Relaxed structures: Cs2SeF4Cl2

In Cs2SeF4Cl2, one Cl atom in 8 was replaced by O, S or Br. All runs used one cell of 36 atoms, in which the atoms and the lattice relaxed.

Cs2SeF4Cl2 (I4/m), relaxed in PBE0:
{"group": "I4/m", "cell": {"a": 7.385, "c": 9.794}, "sites": [["Cl", "4e", 0, 0, 0.2501], ["Cs", "4d", 0, 0.5, 0.25], ["F", "8h", 0.0276, 0.2579, 0], ["Se", "2a", 0, 0, 0]]}

Cs2SeF4Cl2 (I4/m), relaxed in HSE06:
{"group": "I4/m", "cell": {"a": 7.389, "c": 9.797}, "sites": [["Cl", "4e", 0, 0, 0.2501], ["Cs", "4d", 0, 0.5, 0.25], ["F", "8h", 0.0277, 0.2577, 0], ["Se", "2a", 0, 0, 0]]}

O substituting for Cl in Cs2SeF4Cl2 (I4/m), 1 in 8, spin-polarized, relaxed in PBEsol:
{"group": "I4", "cell": {"a": 10.065, "c": 19.191}, "sites": [["Cl", "2a", 0, 0, 0.1257], ["Cl", "2a", 0, 0, 0.6296], ["Cl", "2a", 0, 0, 0.8713], ["Cl", "4b", 0, 0.5, 0.1223], ["Cl", "4b", 0, 0.5, 0.3779], ["Cs", "8c", 0.2335, 0.2339, 0.3785], ["Cs", "8c", 0.2435, 0.2437, 0.6205], ["F", "8c", 0.0006, 0.8111, 0.4996], ["F", "8c", 0.1316, 0.6393, 0.2501], ["F", "8c", 0.1326, 0.6382, 0.7502], ["F", "8c", 0.1333, 0.8617, 0.996], ["O", "2a", 0, 0, 0.406], ["Se", "2a", 0, 0, 0.4912], ["Se", "2a", 0, 0, 0.9963], ["Se", "4b", 0, 0.5, 0.25]]}

O substituting for Cl in Cs2SeF4Cl2 (I4/m), 1 in 8, spin-polarized, relaxed in r2SCAN:
{"group": "I4", "cell": {"a": 10.169, "c": 19.097}, "sites": [["Cl", "2a", 0, 0, 0.1279], ["Cl", "2a", 0, 0, 0.6344], ["Cl", "2a", 0, 0, 0.8699], ["Cl", "4b", 0, 0.5, 0.1206], ["Cl", "4b", 0, 0.5, 0.3795], ["Cs", "8c", 0.2309, 0.2313, 0.3784], ["Cs", "8c", 0.2436, 0.2437, 0.6193], ["F", "8c", 0.0003, 0.8137, 0.5014], ["F", "8c", 0.1296, 0.6378, 0.2497], ["F", "8c", 0.1307, 0.6367, 0.7498], ["F", "8c", 0.1308, 0.8628, 0.9941], ["O", "2a", 0, 0, 0.4086], ["Se", "2a", 0, 0, 0.4936], ["Se", "2a", 0, 0, 0.995], ["Se", "4b", 0, 0.5, 0.2497]]}

O substituting for Cl in Cs2SeF4Cl2 (I4/m), 1 in 8, spin-polarized, relaxed in PBE0:
{"group": "I4", "cell": {"a": 10.257, "c": 19.406}, "sites": [["Cl", "2a", 0, 0, 0.1278], ["Cl", "2a", 0, 0, 0.628], ["Cl", "2a", 0, 0, 0.8755], ["Cl", "4b", 0, 0.5, 0.1239], ["Cl", "4b", 0, 0.5, 0.3763], ["Cs", "8c", 0.2333, 0.2337, 0.378], ["Cs", "8c", 0.2454, 0.2454, 0.6214], ["F", "8c", 0.0011, 0.8172, 0.4977], ["F", "8c", 0.1292, 0.6346, 0.2506], ["F", "8c", 0.1302, 0.6337, 0.7506], ["F", "8c", 0.131, 0.8665, 0.9951], ["O", "2a", 0, 0, 0.4069], ["Se", "2a", 0, 0, 0.4903], ["Se", "2a", 0, 0, 0.9967], ["Se", "4b", 0, 0.5, 0.2503]]}

O substituting for Cl in Cs2SeF4Cl2 (I4/m), 1 in 8, spin-polarized, relaxed in HSE06:
{"group": "I4", "cell": {"a": 10.263, "c": 19.412}, "sites": [["Cl", "2a", 0, 0, 0.1276], ["Cl", "2a", 0, 0, 0.628], ["Cl", "2a", 0, 0, 0.8753], ["Cl", "4b", 0, 0.5, 0.1238], ["Cl", "4b", 0, 0.5, 0.3763], ["Cs", "8c", 0.2336, 0.2339, 0.3781], ["Cs", "8c", 0.2452, 0.2452, 0.6214], ["F", "8c", 0.0011, 0.8173, 0.4976], ["F", "8c", 0.1292, 0.6345, 0.2506], ["F", "8c", 0.1301, 0.6336, 0.7506], ["F", "8c", 0.1309, 0.8666, 0.9953], ["O", "2a", 0, 0, 0.4068], ["Se", "2a", 0, 0, 0.4902], ["Se", "2a", 0, 0, 0.9968], ["Se", "4b", 0, 0.5, 0.2503]]}

S substituting for Cl in Cs2SeF4Cl2 (I4/m), 1 in 8, spin-polarized, relaxed in PBEsol:
{"group": "I4", "cell": {"a": 10.219, "c": 19.604}, "sites": [["Cl", "2a", 0, 0, 0.1258], ["Cl", "2a", 0, 0, 0.6232], ["Cl", "2a", 0, 0, 0.8756], ["Cl", "4b", 0, 0.5, 0.1247], ["Cl", "4b", 0, 0.5, 0.3749], ["Cs", "8c", 0.2482, 0.2483, 0.6255], ["Cs", "8c", 0.2486, 0.2488, 0.8745], ["F", "8c", 0.1158, 0.1447, 0.4999], ["F", "8c", 0.1167, 0.6485, 0.7499], ["F", "8c", 0.1168, 0.6484, 0.2499], ["F", "8c", 0.1232, 0.1431, 0.001], ["S", "2a", 0, 0, 0.3816], ["Se", "2a", 0, 0, 0.001], ["Se", "2a", 0, 0, 0.4907], ["Se", "4b", 0, 0.5, 0.2499]]}

S substituting for Cl in Cs2SeF4Cl2 (I4/m), 1 in 8, spin-polarized, relaxed in r2SCAN:
{"group": "I4", "cell": {"a": 10.331, "c": 19.605}, "sites": [["Cl", "2a", 0, 0, 0.1267], ["Cl", "2a", 0, 0, 0.6249], ["Cl", "2a", 0, 0, 0.8746], ["Cl", "4b", 0, 0.5, 0.1238], ["Cl", "4b", 0, 0.5, 0.3759], ["Cs", "8c", 0.247, 0.2473, 0.6254], ["Cs", "8c", 0.2477, 0.248, 0.8745], ["F", "8c", 0.1124, 0.1436, 0.4991], ["F", "8c", 0.1156, 0.6461, 0.75], ["F", "8c", 0.1157, 0.646, 0.2499], ["F", "8c", 0.1225, 0.1404, 0.0016], ["S", "2a", 0, 0, 0.3814], ["Se", "2a", 0, 0, 0.0015], ["Se", "2a", 0, 0, 0.4899], ["Se", "4b", 0, 0.5, 0.2499]]}

S substituting for Cl in Cs2SeF4Cl2 (I4/m), 1 in 8, spin-polarized, relaxed in PBE0:
{"group": "I4", "cell": {"a": 10.422, "c": 19.7}, "sites": [["Cl", "2a", 0, 0, 0.1247], ["Cl", "2a", 0, 0, 0.6241], ["Cl", "2a", 0, 0, 0.876], ["Cl", "4b", 0, 0.5, 0.1251], ["Cl", "4b", 0, 0.5, 0.3739], ["Cs", "8c", 0.2474, 0.2477, 0.6254], ["Cs", "8c", 0.2485, 0.2487, 0.8745], ["F", "8c", 0.1095, 0.1424, 0.4994], ["F", "8c", 0.1137, 0.6444, 0.7499], ["F", "8c", 0.1138, 0.6444, 0.2498], ["F", "8c", 0.1194, 0.1398, 0.0014], ["S", "2a", 0, 0, 0.3832], ["Se", "2a", 0, 0, 0.0012], ["Se", "2a", 0, 0, 0.4913], ["Se", "4b", 0, 0.5, 0.2498]]}

S substituting for Cl in Cs2SeF4Cl2 (I4/m), 1 in 8, spin-polarized, relaxed in HSE06:
{"group": "I4", "cell": {"a": 10.428, "c": 19.707}, "sites": [["Cl", "2a", 0, 0, 0.1248], ["Cl", "2a", 0, 0, 0.6242], ["Cl", "2a", 0, 0, 0.876], ["Cl", "4b", 0, 0.5, 0.1251], ["Cl", "4b", 0, 0.5, 0.3739], ["Cs", "8c", 0.2475, 0.2477, 0.6254], ["Cs", "8c", 0.2486, 0.2488, 0.8745], ["F", "8c", 0.1095, 0.1423, 0.4995], ["F", "8c", 0.1136, 0.6443, 0.7499], ["F", "8c", 0.1137, 0.6443, 0.2498], ["F", "8c", 0.1193, 0.1397, 0.0014], ["S", "2a", 0, 0, 0.3832], ["Se", "2a", 0, 0, 0.0012], ["Se", "2a", 0, 0, 0.4913], ["Se", "4b", 0, 0.5, 0.2498]]}

Br substituting for Cl in Cs2SeF4Cl2 (I4/m), 1 in 8, relaxed in PBEsol:
{"group": "I4", "cell": {"a": 10.281, "c": 19.477}, "sites": [["Br", "2a", 0, 0, 0.3641], ["Cl", "2a", 0, 0, 0.1266], ["Cl", "2a", 0, 0, 0.6243], ["Cl", "2a", 0, 0, 0.8747], ["Cl", "4b", 0, 0.5, 0.1243], ["Cl", "4b", 0, 0.5, 0.3761], ["Cs", "8c", 0.2469, 0.2471, 0.8753], ["Cs", "8c", 0.2492, 0.2493, 0.6254], ["F", "8c", 0.1208, 0.1436, 0.0016], ["F", "8c", 0.1219, 0.6428, 0.7502], ["F", "8c", 0.1223, 0.6424, 0.2502], ["F", "8c", 0.1234, 0.1414, 0.4995], ["Se", "2a", 0, 0, 0.0015], ["Se", "2a", 0, 0, 0.4985], ["Se", "4b", 0, 0.5, 0.2503]]}

Br substituting for Cl in Cs2SeF4Cl2 (I4/m), 1 in 8, relaxed in r2SCAN:
{"group": "I4", "cell": {"a": 10.384, "c": 19.482}, "sites": [["Br", "2a", 0, 0, 0.3618], ["Cl", "2a", 0, 0, 0.127], ["Cl", "2a", 0, 0, 0.624], ["Cl", "2a", 0, 0, 0.8733], ["Cl", "4b", 0, 0.5, 0.1234], ["Cl", "4b", 0, 0.5, 0.377], ["Cs", "8c", 0.2466, 0.2468, 0.8754], ["Cs", "8c", 0.2491, 0.2493, 0.6256], ["F", "8c", 0.1176, 0.1432, 0.002], ["F", "8c", 0.1191, 0.6421, 0.7503], ["F", "8c", 0.1195, 0.6417, 0.2504], ["F", "8c", 0.1209, 0.1404, 0.4994], ["Se", "2a", 0, 0, 0.0016], ["Se", "2a", 0, 0, 0.4979], ["Se", "4b", 0, 0.5, 0.2504]]}

Br substituting for Cl in Cs2SeF4Cl2 (I4/m), 1 in 8, relaxed in PBE0:
{"group": "I4", "cell": {"a": 10.501, "c": 19.567}, "sites": [["Br", "2a", 0, 0, 0.3637], ["Cl", "2a", 0, 0, 0.1249], ["Cl", "2a", 0, 0, 0.6225], ["Cl", "2a", 0, 0, 0.8745], ["Cl", "4b", 0, 0.5, 0.1249], ["Cl", "4b", 0, 0.5, 0.3753], ["Cs", "8c", 0.2475, 0.7523, 0.8754], ["Cs", "8c", 0.2497, 0.2499, 0.6256], ["F", "8c", 0.1208, 0.1366, 0.5004], ["F", "8c", 0.122, 0.6357, 0.7502], ["F", "8c", 0.1224, 0.6352, 0.2502], ["F", "8c", 0.1231, 0.1345, 0.0016], ["Se", "2a", 0, 0, 0.0011], ["Se", "2a", 0, 0, 0.4988], ["Se", "4b", 0, 0.5, 0.2502]]}

Br substituting for Cl in Cs2SeF4Cl2 (I4/m), 1 in 8, relaxed in HSE06:
{"group": "I4", "cell": {"a": 10.506, "c": 19.575}, "sites": [["Br", "2a", 0, 0, 0.3637], ["Cl", "2a", 0, 0, 0.125], ["Cl", "2a", 0, 0, 0.6226], ["Cl", "2a", 0, 0, 0.8745], ["Cl", "4b", 0, 0.5, 0.1249], ["Cl", "4b", 0, 0.5, 0.3753], ["Cs", "8c", 0.2475, 0.7523, 0.8754], ["Cs", "8c", 0.2497, 0.2499, 0.6256], ["F", "8c", 0.1207, 0.1365, 0.5004], ["F", "8c", 0.122, 0.6356, 0.7502], ["F", "8c", 0.1224, 0.6351, 0.2502], ["F", "8c", 0.1231, 0.1344, 0.0015], ["Se", "2a", 0, 0, 0.0011], ["Se", "2a", 0, 0, 0.4988], ["Se", "4b", 0, 0.5, 0.2502]]}
